Hexagonal CsSr2PBr2 from first principles

This crystal was derived from RbSr2AsI2 (P-6m2; itself a randomly generated crystal) by replacing Rb by Cs, then replacing As by P, then replacing I by Br.

Structure relaxed by PBEsol in the program VASP. Also run on that structure: G0W0@PBE (ABINIT). Relaxed separately: the machine-learned potential PET-MAD-S 1.6.

Computing times, on virtual CPUs of a shared server
Method | k-points | One run
PBEsol (VASP) | 7×7×2 | not given
r2SCAN (Quantum ESPRESSO) | 7×7×2 | 9.6 min on 1 CPU
HSE06@PBE (GPAW) | 4×4×1 | not given
G0W0@PBE (ABINIT) | 3×3×1 | not given
PET-MAD-S 1.6 | n/a | under 1 s on 1 CPU
One run is the wall time to compute the 6-atom cell from scratch, at fixed geometry with those k-points, plus any analysis of its bands, orbitals and charges, which differs between methods.

The G0W0@PBE gap is rough, as its k-mesh is coarse. The formation energy's elemental references include the Br2 molecule and orthorhombic P.

The crystal is hexagonal (P-6m2). Its primitive cell in JSON:
{"lattice_angstrom": [[4.376, 0.0, 0.0], [-2.188, 3.7898, 0.0], [0.0, 0.0, 12.4816]], "species": ["P", "Cs", "Sr", "Sr", "Br", "Br"], "fractional": [[0.0, 0.0, 0.0], [0.3333, 0.6667, 0.5], [0.3333, 0.6667, 0.8669], [0.3333, 0.6667, 0.1331], [0.6667, 0.3333, 0.3058], [0.6667, 0.3333, 0.6942]]}

Cs has 6 Br at 3.50 Å.

Band gap (eV): PBEsol gives 0.60, G0W0@PBE gives 1.34
Formation energy (eV/atom): PBEsol gives −1.609, PET-MAD-S 1.6 gives −1.853
Volume per atom (Å³): PBEsol gives 34.50, PET-MAD-S 1.6 gives 35.65
Bulk modulus (GPa): PBEsol gives 27, PET-MAD-S 1.6 gives 26
Harmonic-mean electron mass (m_e): PBEsol gives 0.279
Harmonic-mean hole mass (m_e): PBEsol gives 0.86

In PBEsol the gap is direct; the valence edge is mainly P p and Sr d.

At 0 K, PBEsol finds no imaginary vibration at the zone centre.